Relaxed structures: Cr(110) on TaC(001) (rock salt structure)

The metal film is strained to fit the substrate, and the learned potential PET-MAD placed it. DFT then relaxed the substrate's upper half and the film's two nearest planes, with the rest of the film rigid.

The substrate's slab alone (24 C and 24 Ta atoms), relaxed in r2SCAN+rVV10:
48
Lattice="3.1496 6.2993 0 -6.2993 6.2993 0 0 0 25.8747" pbc="T T F"
C -1.576 4.723 5.5
C 1.574 4.723 5.5
C -4.726 7.873 5.5
C -1.576 7.873 5.5
C 1.574 7.873 5.5
C -1.576 11.023 5.5
Ta -0.001 3.149 5.703
Ta -3.15 6.298 5.703
Ta -0.001 6.298 5.703
Ta 3.149 6.298 5.703
Ta -3.15 9.448 5.703
Ta -0.001 9.448 5.703
C 0 0 7.799
Ta -1.575 1.575 7.799
C -3.15 3.15 7.799
C 0 3.15 7.799
Ta -4.724 4.724 7.799
Ta -1.575 4.724 7.799
Ta 1.575 4.724 7.799
C -3.15 6.299 7.799
C 0 6.299 7.799
Ta -4.724 7.874 7.799
Ta -1.575 7.874 7.799
C -3.15 9.449 7.799
Ta 0 0 9.931
Ta -3.15 3.15 9.931
Ta 0 3.15 9.931
Ta -3.15 6.3 9.931
Ta 0 6.3 9.931
Ta -3.15 9.449 9.931
C -1.575 1.575 10.059
C -4.725 4.725 10.059
C -1.575 4.725 10.059
C 1.575 4.725 10.059
C -4.725 7.875 10.059
C -1.575 7.875 10.059
Ta -1.575 1.575 12.102
Ta -4.725 4.725 12.102
Ta -1.575 4.725 12.102
Ta 1.575 4.725 12.102
Ta -4.725 7.875 12.102
Ta -1.575 7.875 12.102
C 0 0.001 12.292
C -3.15 3.15 12.292
C 0 3.15 12.292
C -3.15 6.3 12.292
C 0 6.3 12.292
C -3.15 9.449 12.292

The strained film alone (40 Cr atoms), relaxed in r2SCAN+rVV10:
40
Lattice="3.1496 6.2993 0 -6.2993 6.2993 0 0 0 25.8747" pbc="T T F"
Cr -0.911 1.748 14.603
Cr -0.596 4.267 14.603
Cr -2.801 5.527 14.603
Cr 1.923 5.527 14.603
Cr -5.006 6.787 14.603
Cr -0.281 6.787 14.603
Cr -2.486 8.047 14.603
Cr -4.691 9.307 14.603
Cr 0.034 9.307 14.603
Cr -2.171 10.566 14.603
Cr 0.348 2.377 16.693
Cr -1.856 3.637 16.693
Cr -4.061 4.897 16.693
Cr 0.663 4.897 16.693
Cr -1.541 6.157 16.693
Cr -3.746 7.417 16.693
Cr 0.978 7.417 16.693
Cr -1.226 8.677 16.693
Cr -3.431 9.936 16.693
Cr -3.116 12.456 16.693
Cr -0.911 1.747 18.785
Cr -0.596 4.267 18.785
Cr -2.801 5.527 18.785
Cr 1.923 5.527 18.785
Cr -5.006 6.787 18.785
Cr -0.282 6.787 18.785
Cr -2.486 8.047 18.785
Cr -4.691 9.306 18.785
Cr 0.033 9.306 18.785
Cr -2.171 10.566 18.785
Cr 0.348 2.377 20.867
Cr -1.856 3.637 20.867
Cr -4.061 4.897 20.867
Cr 0.663 4.897 20.867
Cr -1.541 6.157 20.867
Cr -3.746 7.417 20.867
Cr 0.978 7.417 20.867
Cr -1.226 8.676 20.867
Cr -3.431 9.936 20.867
Cr -3.116 12.456 20.867
